Relaxed structures from a DFT study of Rh(acac)3 adsorbed on Rh(111) precovered with 5.7 CO per nm²

They can include metastable forms and reference structures, such as a clean host or a free molecule. Learned potentials proposed many of the starting structures, and made any amorphous part.

A slab (C24H21O15Rh101), relaxed in rev-vdW-DF2 with the first 50 atoms held:
161
Lattice="13.4753 0 0 -6.7377 11.67 0 0 0 32.5" pbc="T T F"
Rh 0 1.556 6
Rh 2.695 1.556 6
Rh 5.39 1.556 6
Rh 8.085 1.556 6
Rh 10.78 1.556 6
Rh -1.347 3.89 6
Rh 1.348 3.89 6
Rh 4.043 3.89 6
Rh 6.738 3.89 6
Rh 9.433 3.89 6
Rh -2.695 6.224 6
Rh 0 6.224 6
Rh 2.695 6.224 6
Rh 5.39 6.224 6
Rh 8.085 6.224 6
Rh -4.043 8.558 6
Rh -1.347 8.558 6
Rh 1.348 8.558 6
Rh 4.043 8.558 6
Rh 6.738 8.558 6
Rh -5.39 10.892 6
Rh -2.695 10.892 6
Rh 0 10.892 6
Rh 2.695 10.892 6
Rh 5.39 10.892 6
Rh 1.348 0.778 8.2
Rh 4.043 0.778 8.2
Rh 6.738 0.778 8.2
Rh 9.433 0.778 8.2
Rh 12.128 0.778 8.2
Rh 0 3.112 8.2
Rh 2.695 3.112 8.2
Rh 5.39 3.112 8.2
Rh 8.085 3.112 8.2
Rh 10.78 3.112 8.2
Rh -1.347 5.446 8.2
Rh 1.348 5.446 8.2
Rh 4.043 5.446 8.2
Rh 6.738 5.446 8.2
Rh 9.433 5.446 8.2
Rh -2.695 7.78 8.2
Rh 0 7.78 8.2
Rh 2.695 7.78 8.2
Rh 5.39 7.78 8.2
Rh 8.085 7.78 8.2
Rh -4.043 10.114 8.2
Rh -1.347 10.114 8.2
Rh 1.348 10.114 8.2
Rh 4.043 10.114 8.2
Rh 6.738 10.114 8.2
Rh 9.442 2.333 10.345
Rh 2.692 0 10.375
Rh 5.385 0.012 10.367
Rh 8.087 0.001 10.36
Rh 13.472 0.002 10.393
Rh -1.337 2.331 10.366
Rh 1.345 2.335 10.376
Rh 4.04 2.338 10.371
Rh 6.734 2.342 10.363
Rh -2.692 4.666 10.365
Rh 0.006 4.657 10.358
Rh 2.707 4.666 10.371
Rh 5.39 4.662 10.36
Rh 8.076 4.662 10.376
Rh -1.362 7.002 10.359
Rh 1.339 7.002 10.355
Rh 4.035 7.025 10.363
Rh 6.729 6.997 10.383
Rh 9.412 6.994 10.4
Rh -5.387 9.335 10.378
Rh -2.7 9.34 10.382
Rh -0.01 9.34 10.377
Rh 2.687 9.344 10.355
Rh 5.38 9.345 10.372
Rh 4.057 11.661 10.359
Rh 9.441 3.876 12.507
Rh 2.707 6.243 12.493
Rh 5.346 6.279 12.494
Rh 6.726 8.546 12.509
Rh 10.79 1.538 12.552
Rh 5.358 1.603 12.552
Rh 8.084 1.585 12.558
Rh 1.379 3.926 12.591
Rh -2.74 6.227 12.577
Rh -0.01 6.218 12.619
Rh 8.034 6.219 12.603
Rh 1.353 8.517 12.595
Rh -5.375 10.861 12.568
Rh 2.687 10.899 12.569
Rh 0.006 1.532 12.708
Rh 2.691 1.592 12.715
Rh -1.365 3.898 12.669
Rh 6.771 3.88 12.684
Rh 4.073 3.982 12.686
Rh -4.036 8.552 12.728
Rh -1.307 8.574 12.697
Rh 3.952 8.584 12.654
Rh 5.408 10.81 12.671
Rh 0.002 10.913 12.66
Rh -2.673 10.905 12.751
C 8.086 0.085 13.968
C 11.944 2.266 14.031
C 0.024 4.739 14.025
C 4.142 1.127 14.093
C 0.11 7.646 14.054
C -4.237 10.078 14.1
C -1.243 10.178 14.129
C 1.344 1.691 14.206
C -3.24 7.345 14.155
O 4.846 6.063 14.486
O 6.435 8.737 14.503
C 4.713 4.673 14.642
C 5.533 9.803 14.61
C 5.999 3.954 14.723
C 7.327 4.52 14.723
O 7.597 5.87 14.682
C 4.11 9.351 14.706
H 3.436 10.226 14.73
H 9.426 3.958 14.838
O 8.209 0.151 15.156
O 11.8 2.275 15.21
H 5.929 2.949 15.151
O 0.121 4.67 15.204
O 0.127 7.651 15.237
O 4.276 1.131 15.27
H 2.673 4.831 15.328
O -3.167 7.264 15.327
O -1.239 10.143 15.309
O -4.28 10.191 15.275
O 1.335 1.757 15.379
H 8.288 2.678 15.393
C 8.463 3.76 15.358
H 6.984 11.17 15.492
C 3.611 4.338 15.62
H 3.439 3.26 15.704
Rh 6.201 7.036 15.67
C 5.968 10.803 15.66
H 5.276 11.652 15.713
C 3.781 8.584 15.913
H 1.751 9.332 15.956
H 8.611 4.149 16.382
H 3.908 4.724 16.61
O 4.604 7.867 16.556
C 2.475 8.825 16.599
H 5.967 10.281 16.636
O 7.553 8.036 16.743
O 6.058 5.541 16.995
H 2.055 7.881 16.97
H 2.675 9.471 17.47
H -3.333 8.259 17.678
C 8.14 7.561 17.774
C 6.833 5.442 18.024
H 6.654 3.313 18.205
H -4.494 9.485 18.196
C -4.226 8.425 18.301
C 7.834 6.336 18.402
C 6.566 4.206 18.842
H 5.532 4.232 19.218
H 8.414 6.08 19.287
H -3.987 8.189 19.344
H 7.257 4.119 19.688

A slab (C24H21O15Rh101), relaxed in rev-vdW-DF2 with the first 50 atoms held:
161
Lattice="13.4753 0 0 -6.7377 11.67 0 0 0 32.5" pbc="T T F"
Rh 0 1.556 6
Rh 2.695 1.556 6
Rh 5.39 1.556 6
Rh 8.085 1.556 6
Rh 10.78 1.556 6
Rh -1.347 3.89 6
Rh 1.348 3.89 6
Rh 4.043 3.89 6
Rh 6.738 3.89 6
Rh 9.433 3.89 6
Rh -2.695 6.224 6
Rh 0 6.224 6
Rh 2.695 6.224 6
Rh 5.39 6.224 6
Rh 8.085 6.224 6
Rh -4.043 8.558 6
Rh -1.347 8.558 6
Rh 1.348 8.558 6
Rh 4.043 8.558 6
Rh 6.738 8.558 6
Rh -5.39 10.892 6
Rh -2.695 10.892 6
Rh 0 10.892 6
Rh 2.695 10.892 6
Rh 5.39 10.892 6
Rh 1.348 0.778 8.2
Rh 4.043 0.778 8.2
Rh 6.738 0.778 8.2
Rh 9.433 0.778 8.2
Rh 12.128 0.778 8.2
Rh 0 3.112 8.2
Rh 2.695 3.112 8.2
Rh 5.39 3.112 8.2
Rh 8.085 3.112 8.2
Rh 10.78 3.112 8.2
Rh -1.347 5.446 8.2
Rh 1.348 5.446 8.2
Rh 4.043 5.446 8.2
Rh 6.738 5.446 8.2
Rh 9.433 5.446 8.2
Rh -2.695 7.78 8.2
Rh 0 7.78 8.2
Rh 2.695 7.78 8.2
Rh 5.39 7.78 8.2
Rh 8.085 7.78 8.2
Rh -4.043 10.114 8.2
Rh -1.347 10.114 8.2
Rh 1.348 10.114 8.2
Rh 4.043 10.114 8.2
Rh 6.738 10.114 8.2
Rh 2.695 0.001 10.37
Rh 5.393 0.015 10.372
Rh 13.468 0.003 10.372
Rh -1.337 2.334 10.374
Rh 1.345 2.335 10.366
Rh 4.05 2.345 10.373
Rh 9.437 2.335 10.358
Rh 6.735 2.351 10.353
Rh -2.695 4.667 10.37
Rh -0.003 4.658 10.372
Rh 2.702 4.656 10.369
Rh 5.387 4.668 10.366
Rh 8.076 4.666 10.376
Rh -1.35 7.007 10.356
Rh 1.342 6.999 10.365
Rh 4.027 7.03 10.372
Rh 6.724 6.998 10.385
Rh 9.412 6.993 10.404
Rh -2.7 9.337 10.36
Rh -0.018 9.337 10.357
Rh 2.686 9.331 10.355
Rh 5.378 9.344 10.371
Rh 8.084 9.332 10.37
Rh 1.338 11.665 10.38
Rh 4.051 11.665 10.373
Rh 9.416 3.911 12.502
Rh 5.338 6.286 12.501
Rh 6.731 8.545 12.509
Rh -1.345 8.587 12.501
Rh -0.001 1.527 12.62
Rh 5.399 1.57 12.557
Rh 8.076 1.575 12.584
Rh 1.379 3.878 12.575
Rh -2.711 6.247 12.645
Rh 2.68 6.221 12.567
Rh 8.036 6.223 12.595
Rh 1.324 8.565 12.583
Rh -5.388 10.868 12.558
Rh 2.694 10.902 12.556
Rh 10.78 1.546 12.66
Rh 2.717 1.587 12.656
Rh -1.377 3.896 12.712
Rh 6.779 3.879 12.681
Rh 4.09 3.987 12.689
Rh -0.03 6.208 12.663
Rh -4.021 8.568 12.717
Rh 3.982 8.607 12.656
Rh 5.446 10.819 12.661
Rh -2.703 10.923 12.707
Rh -0.009 10.869 12.686
C 9.356 0.758 13.986
C 4.106 0.95 14.046
C 1.382 2.315 14.008
C 1.345 7.01 13.968
C 11.756 2.472 14.146
C -4.136 10.117 14.074
C -1.033 5.276 14.171
C -3.31 7.378 14.183
O 4.854 6.073 14.501
O 6.477 8.764 14.509
C -0.173 10.635 14.499
C 4.735 4.681 14.646
C 5.575 9.831 14.6
C 6.022 3.968 14.72
C 7.342 4.545 14.734
O 7.6 5.895 14.673
C 4.153 9.372 14.721
H 3.478 10.239 14.732
H 9.435 3.981 14.885
H 5.954 2.963 15.15
O 9.271 0.657 15.175
O 4.233 1 15.228
O 1.279 2.36 15.19
O 1.472 7.006 15.153
O 11.805 2.413 15.322
H 2.687 4.733 15.348
O -1.081 5.334 15.344
O -4.202 10.227 15.251
C 8.471 3.818 15.41
O -3.255 7.349 15.356
H -6.461 11.289 15.362
H 8.29 2.743 15.505
C 3.657 4.309 15.634
O -0.279 10.494 15.642
C 6.027 10.877 15.602
H 12.037 0.025 15.674
H 3.564 3.222 15.739
Rh 6.216 7.059 15.675
C 3.858 8.672 15.981
H 1.809 9.326 16.085
H 8.613 4.265 16.41
H 3.938 4.735 16.612
O 4.664 7.919 16.6
H 6.11 10.383 16.589
C 2.641 9.081 16.749
O 7.561 8.063 16.753
O 6.069 5.564 16.998
H 2.903 9.999 17.306
H 2.348 8.302 17.46
C 8.117 7.605 17.808
H -3.341 8.258 17.788
C 6.813 5.484 18.05
H 6.664 3.355 18.248
H -4.501 9.533 18.181
C 7.794 6.392 18.448
C -4.262 8.476 18.352
C 6.537 4.253 18.872
H 5.489 4.265 19.207
H 8.348 6.153 19.354
H -4.082 8.287 19.417
H 7.196 4.186 19.744

A slab (C24H21O15Rh101), relaxed in rev-vdW-DF2 with the first 50 atoms held:
161
Lattice="13.4753 0 0 -6.7377 11.67 0 0 0 32.5" pbc="T T F"
Rh 0 1.556 6
Rh 2.695 1.556 6
Rh 5.39 1.556 6
Rh 8.085 1.556 6
Rh 10.78 1.556 6
Rh -1.347 3.89 6
Rh 1.348 3.89 6
Rh 4.043 3.89 6
Rh 6.738 3.89 6
Rh 9.433 3.89 6
Rh -2.695 6.224 6
Rh 0 6.224 6
Rh 2.695 6.224 6
Rh 5.39 6.224 6
Rh 8.085 6.224 6
Rh -4.043 8.558 6
Rh -1.347 8.558 6
Rh 1.348 8.558 6
Rh 4.043 8.558 6
Rh 6.738 8.558 6
Rh -5.39 10.892 6
Rh -2.695 10.892 6
Rh 0 10.892 6
Rh 2.695 10.892 6
Rh 5.39 10.892 6
Rh 1.348 0.778 8.2
Rh 4.043 0.778 8.2
Rh 6.738 0.778 8.2
Rh 9.433 0.778 8.2
Rh 12.128 0.778 8.2
Rh 0 3.112 8.2
Rh 2.695 3.112 8.2
Rh 5.39 3.112 8.2
Rh 8.085 3.112 8.2
Rh 10.78 3.112 8.2
Rh -1.347 5.446 8.2
Rh 1.348 5.446 8.2
Rh 4.043 5.446 8.2
Rh 6.738 5.446 8.2
Rh 9.433 5.446 8.2
Rh -2.695 7.78 8.2
Rh 0 7.78 8.2
Rh 2.695 7.78 8.2
Rh 5.39 7.78 8.2
Rh 8.085 7.78 8.2
Rh -4.043 10.114 8.2
Rh -1.347 10.114 8.2
Rh 1.348 10.114 8.2
Rh 4.043 10.114 8.2
Rh 6.738 10.114 8.2
Rh -1.358 7.004 10.349
Rh 2.688 9.338 10.349
Rh 2.692 0.002 10.377
Rh 5.389 0.012 10.368
Rh 13.467 0.005 10.391
Rh -1.332 2.336 10.373
Rh 1.342 2.336 10.375
Rh 4.044 2.34 10.373
Rh 6.735 2.345 10.36
Rh 9.439 2.33 10.358
Rh -2.692 4.66 10.359
Rh 0.003 4.657 10.363
Rh 2.705 4.665 10.374
Rh 5.391 4.659 10.364
Rh 8.077 4.66 10.374
Rh 1.342 7.002 10.36
Rh 4.035 7.024 10.365
Rh 6.727 6.995 10.382
Rh 9.41 6.992 10.395
Rh -2.709 9.344 10.361
Rh -0.012 9.344 10.378
Rh 5.379 9.344 10.376
Rh 8.084 9.335 10.377
Rh 1.342 11.666 10.376
Rh 4.057 11.659 10.369
Rh 5.381 1.57 12.546
Rh 9.446 3.906 12.504
Rh 2.704 6.246 12.496
Rh 5.345 6.274 12.5
Rh 6.732 8.537 12.508
Rh 10.787 1.536 12.627
Rh 8.093 1.57 12.583
Rh 1.38 3.931 12.603
Rh -2.739 6.217 12.58
Rh -0.008 6.234 12.631
Rh 8.034 6.216 12.597
Rh 1.336 8.55 12.602
Rh -1.334 8.564 12.566
Rh 3.951 8.574 12.65
Rh -5.392 10.856 12.572
Rh 2.695 10.894 12.553
Rh 0.008 1.533 12.701
Rh 2.693 1.599 12.7
Rh -1.36 3.901 12.671
Rh 6.782 3.869 12.677
Rh 4.081 3.978 12.685
Rh -4.016 8.556 12.712
Rh 5.429 10.785 12.688
Rh -2.7 10.913 12.685
Rh -0.009 10.9 12.689
C 9.419 0.765 13.983
C 0.073 4.787 14.037
C -0.05 7.76 14.01
C 4.141 1.007 14.057
C 11.975 2.296 14.076
C -3.292 7.313 14.147
C -4.088 10.095 14.071
C 1.364 1.717 14.196
O 4.87 6.05 14.5
O 6.462 8.717 14.506
C -0.069 10.908 14.523
C 4.737 4.66 14.64
C 5.536 9.764 14.619
C 6.02 3.94 14.717
C 7.347 4.507 14.722
O 7.617 5.857 14.665
C 4.125 9.277 14.723
H 3.422 10.124 14.76
H 9.437 3.903 14.855
H 5.949 2.936 15.146
O 9.359 0.66 15.172
O 4.266 1.013 15.238
O 0.154 4.734 15.218
O -0.151 7.835 15.191
O -4.15 10.206 15.248
O 11.926 2.351 15.258
H 2.695 4.779 15.341
O -3.225 7.239 15.319
O 1.358 1.777 15.369
C 8.472 3.769 15.392
H 8.272 2.699 15.502
H 6.986 11.14 15.479
C 3.644 4.303 15.622
H 3.493 3.22 15.696
Rh 6.247 7.018 15.675
C 5.968 10.78 15.656
O -0.094 10.914 15.677
H 5.275 11.629 15.702
C 3.806 8.473 15.904
H 1.802 9.277 16.044
H 8.635 4.223 16.386
H 1.957 7.531 16.363
C 2.438 8.513 16.497
H 3.943 4.684 16.614
O 4.66 7.826 16.584
H 5.965 10.272 16.64
O 7.604 8.02 16.736
O 6.111 5.52 16.999
H 2.522 8.685 17.581
H -3.276 8.199 17.726
C 8.179 7.556 17.778
C 6.871 5.437 18.039
H -4.424 9.479 18.138
H 6.684 3.311 18.24
C -4.187 8.421 18.305
C 7.864 6.34 18.419
C 6.601 4.21 18.869
H 5.568 4.244 19.245
H 8.434 6.097 19.314
H -3.991 8.229 19.366
H 7.291 4.128 19.715

A slab (C24H21O15Rh101), relaxed in rev-vdW-DF2 with the first 50 atoms held:
161
Lattice="13.4753 0 0 -6.7377 11.67 0 0 0 32.5" pbc="T T F"
Rh 0 1.556 6
Rh 2.695 1.556 6
Rh 5.39 1.556 6
Rh 8.085 1.556 6
Rh 10.78 1.556 6
Rh -1.347 3.89 6
Rh 1.348 3.89 6
Rh 4.043 3.89 6
Rh 6.738 3.89 6
Rh 9.433 3.89 6
Rh -2.695 6.224 6
Rh 0 6.224 6
Rh 2.695 6.224 6
Rh 5.39 6.224 6
Rh 8.085 6.224 6
Rh -4.043 8.558 6
Rh -1.347 8.558 6
Rh 1.348 8.558 6
Rh 4.043 8.558 6
Rh 6.738 8.558 6
Rh -5.39 10.892 6
Rh -2.695 10.892 6
Rh 0 10.892 6
Rh 2.695 10.892 6
Rh 5.39 10.892 6
Rh 1.348 0.778 8.2
Rh 4.043 0.778 8.2
Rh 6.738 0.778 8.2
Rh 9.433 0.778 8.2
Rh 12.128 0.778 8.2
Rh 0 3.112 8.2
Rh 2.695 3.112 8.2
Rh 5.39 3.112 8.2
Rh 8.085 3.112 8.2
Rh 10.78 3.112 8.2
Rh -1.347 5.446 8.2
Rh 1.348 5.446 8.2
Rh 4.043 5.446 8.2
Rh 6.738 5.446 8.2
Rh 9.433 5.446 8.2
Rh -2.695 7.78 8.2
Rh 0 7.78 8.2
Rh 2.695 7.78 8.2
Rh 5.39 7.78 8.2
Rh 8.085 7.78 8.2
Rh -4.043 10.114 8.2
Rh -1.347 10.114 8.2
Rh 1.348 10.114 8.2
Rh 4.043 10.114 8.2
Rh 6.738 10.114 8.2
Rh -2.698 4.676 10.349
Rh 2.696 0.001 10.373
Rh 5.387 0.014 10.369
Rh 8.088 0.002 10.363
Rh 10.785 0.007 10.394
Rh -1.334 2.335 10.361
Rh 1.345 2.333 10.368
Rh 4.047 2.346 10.366
Rh 6.737 2.344 10.363
Rh 9.446 2.328 10.358
Rh -0.001 4.656 10.361
Rh 2.699 4.659 10.388
Rh 5.388 4.665 10.361
Rh 8.074 4.661 10.38
Rh -1.358 7.005 10.363
Rh 1.342 7 10.354
Rh 4.029 7.026 10.366
Rh 6.724 6.997 10.382
Rh 9.408 6.996 10.397
Rh -5.388 9.331 10.373
Rh -2.698 9.339 10.382
Rh -0.009 9.34 10.377
Rh 2.687 9.349 10.357
Rh 5.376 9.347 10.369
Rh 6.738 11.664 10.366
Rh 9.444 3.884 12.506
Rh 2.697 6.237 12.502
Rh 5.339 6.287 12.492
Rh 6.724 8.55 12.503
Rh 0.006 1.511 12.574
Rh 5.367 1.606 12.562
Rh 8.072 1.591 12.56
Rh -1.387 3.914 12.57
Rh -2.746 6.231 12.579
Rh -0.01 6.216 12.624
Rh 8.029 6.221 12.604
Rh 1.353 8.516 12.599
Rh -5.375 10.865 12.56
Rh 2.677 10.897 12.572
Rh 2.709 1.589 12.658
Rh 10.818 1.561 12.664
Rh 1.336 3.893 12.691
Rh 6.767 3.889 12.69
Rh 4.077 3.989 12.678
Rh -4.036 8.558 12.722
Rh -1.31 8.578 12.698
Rh 3.957 8.597 12.656
Rh 5.433 10.83 12.668
Rh -0.001 10.912 12.66
Rh -2.677 10.916 12.758
C 8.058 0.086 13.969
C 1.335 2.166 14.034
C -0.141 4.718 14.025
C 4.095 1.088 14.078
C 0.166 7.627 14.062
C -4.244 10.087 14.094
C -1.242 10.16 14.131
C -3.241 7.355 14.152
C 11.007 1.879 14.462
O 4.815 6.088 14.481
O 6.442 8.745 14.494
C 4.676 4.699 14.638
C 5.562 9.83 14.606
C 5.956 3.975 14.724
C 7.285 4.539 14.732
O 7.562 5.888 14.683
C 4.13 9.402 14.703
H 3.469 10.287 14.718
H 9.373 4.036 14.925
O 8.186 0.164 15.156
O 1.202 2.104 15.212
H 5.882 2.971 15.154
O -0.23 4.66 15.206
O 0.174 7.634 15.245
O 4.207 1.126 15.257
H 2.627 4.834 15.308
O -3.169 7.271 15.323
O -1.235 10.126 15.311
O -4.294 10.194 15.269
H 8.251 2.704 15.401
C 8.403 3.79 15.401
H -6.488 11.292 15.401
O 11.093 2.072 15.6
C 3.574 4.368 15.618
H 3.425 3.289 15.725
Rh 6.175 7.057 15.669
C 6.038 10.813 15.66
H 5.283 11.583 15.847
C 3.784 8.645 15.912
H 1.747 9.376 15.926
H 8.492 4.151 16.442
H 3.857 4.785 16.599
O 4.588 7.907 16.554
C 2.482 8.921 16.595
H 6.201 10.243 16.593
O 7.54 8.039 16.741
O 6.01 5.567 16.999
H 2.077 8.004 17.04
H 2.688 9.636 17.411
H -3.353 8.245 17.667
C 8.116 7.561 17.778
C 6.773 5.466 18.036
H 6.536 3.344 18.231
H -4.497 9.474 18.211
C -4.238 8.411 18.302
C 7.786 6.348 18.415
C 6.481 4.242 18.863
H 5.452 4.301 19.249
H 8.356 6.09 19.305
H -3.989 8.163 19.34
H 7.176 4.141 19.703

A slab (C24H21O15Rh101, net moment 0.3 μB), relaxed in rev-vdW-DF2 with the first 50 atoms held:
161
Lattice="13.4753 0 0 -6.7377 11.67 0 0 0 32.5" pbc="T T F"
Rh 0 1.556 6
Rh 2.695 1.556 6
Rh 5.39 1.556 6
Rh 8.085 1.556 6
Rh 10.78 1.556 6
Rh -1.347 3.89 6
Rh 1.348 3.89 6
Rh 4.043 3.89 6
Rh 6.738 3.89 6
Rh 9.433 3.89 6
Rh -2.695 6.224 6
Rh 0 6.224 6
Rh 2.695 6.224 6
Rh 5.39 6.224 6
Rh 8.085 6.224 6
Rh -4.043 8.558 6
Rh -1.347 8.558 6
Rh 1.348 8.558 6
Rh 4.043 8.558 6
Rh 6.738 8.558 6
Rh -5.39 10.892 6
Rh -2.695 10.892 6
Rh 0 10.892 6
Rh 2.695 10.892 6
Rh 5.39 10.892 6
Rh 1.348 0.778 8.2
Rh 4.043 0.778 8.2
Rh 6.738 0.778 8.2
Rh 9.433 0.778 8.2
Rh 12.128 0.778 8.2
Rh 0 3.112 8.2
Rh 2.695 3.112 8.2
Rh 5.39 3.112 8.2
Rh 8.085 3.112 8.2
Rh 10.78 3.112 8.2
Rh -1.347 5.446 8.2
Rh 1.348 5.446 8.2
Rh 4.043 5.446 8.2
Rh 6.738 5.446 8.2
Rh 9.433 5.446 8.2
Rh -2.695 7.78 8.2
Rh 0 7.78 8.2
Rh 2.695 7.78 8.2
Rh 5.39 7.78 8.2
Rh 8.085 7.78 8.2
Rh -4.043 10.114 8.2
Rh -1.347 10.114 8.2
Rh 1.348 10.114 8.2
Rh 4.043 10.114 8.2
Rh 6.738 10.114 8.2
Rh -0.002 4.667 10.349
Rh 2.691 0 10.351
Rh 8.085 0.003 10.355
Rh 10.783 0.004 10.364
Rh 13.474 -0.001 10.367
Rh 1.344 2.336 10.366
Rh 4.041 2.339 10.351
Rh 6.739 2.34 10.364
Rh 9.432 2.336 10.358
Rh 12.126 2.335 10.351
Rh -2.697 4.669 10.363
Rh 2.695 4.671 10.368
Rh 5.385 4.675 10.367
Rh 8.085 4.672 10.351
Rh -1.35 7.001 10.354
Rh 1.345 6.997 10.364
Rh 4.044 7.009 10.368
Rh 6.741 7 10.369
Rh 9.428 7.002 10.353
Rh -2.699 9.331 10.366
Rh -0.001 9.335 10.355
Rh 2.704 9.331 10.358
Rh 5.385 9.33 10.367
Rh 8.078 9.336 10.369
Rh -1.346 11.669 10.356
Rh 4.013 8.575 12.505
Rh 0.022 10.88 12.51
Rh 2.718 1.543 12.584
Rh 5.356 1.542 12.585
Rh -0.014 1.579 12.59
Rh 8.085 1.551 12.602
Rh 10.775 1.552 12.588
Rh -1.347 3.888 12.596
Rh 1.32 3.888 12.59
Rh 4.038 3.91 12.576
Rh 6.754 3.891 12.58
Rh 9.418 3.891 12.586
Rh -2.703 6.237 12.584
Rh -0.004 6.226 12.577
Rh 8.073 6.232 12.587
Rh -4.027 8.548 12.591
Rh -1.34 8.56 12.596
Rh 1.341 8.584 12.601
Rh -5.406 10.886 12.578
Rh -2.698 10.927 12.588
Rh 2.666 10.883 12.6
Rh 2.698 6.226 12.681
Rh 5.374 6.236 12.68
Rh 6.723 8.568 12.677
Rh 5.394 10.885 12.672
C 6.728 2.348 13.942
C 10.759 0.009 14.002
C 1.338 2.336 13.961
C 10.775 4.675 13.954
C 1.301 7.003 14.006
C -2.688 9.332 13.961
C 4.04 5.364 14.077
C 6.777 6.983 14.055
C 6.815 10.164 14.073
O 1.357 2.32 15.148
O 6.68 2.374 15.133
O 10.767 4.684 15.143
O -2.691 9.363 15.149
O 10.667 0.061 15.186
O 6.885 6.926 15.234
O 1.171 7.044 15.184
O 4.041 5.236 15.253
O 6.918 10.225 15.251
H 4.9 8.663 15.536
H 3.134 9.054 15.494
C 3.943 8.57 16.06
H 3.699 7.5 16.151
H 9.789 2.674 16.632
H 7.853 1.44 16.831
H -0.892 10.584 17.008
H 5.665 0.69 17.051
H 11.312 1.89 17.16
C 4.021 9.164 17.433
C 10.313 2.217 17.478
H 6.132 8.924 17.52
C 8.238 0.801 17.622
C -0.811 11.479 17.648
O 2.89 9.524 17.919
C 9.553 1.054 18.046
C 5.261 9.234 18.096
C 0.589 11.558 18.187
H 10.448 2.979 18.262
H -1.526 11.351 18.471
O 10.193 0.383 18.937
O 0.838 10.761 19.163
H 7.59 9.132 19.284
C 5.476 9.582 19.438
Rh 2.718 10.373 19.7
C 6.867 9.523 20.008
O 4.576 9.945 20.282
H 7.171 10.536 20.312
O 2.072 8.608 20.392
H 6.871 8.896 20.911
H 0.35 6.792 21.232
O 2.462 11.335 21.443
H 2.006 6.327 21.639
C 1.664 8.438 21.594
C 1.202 7.035 21.885
C 1.998 10.759 22.489
C 1.614 9.414 22.602
H 0.906 6.906 22.932
H 7.961 0.848 23.427
H 1.236 9.094 23.571
C 8.615 0.001 23.682
H 9.604 0.417 23.922
H 1.476 11.153 24.56
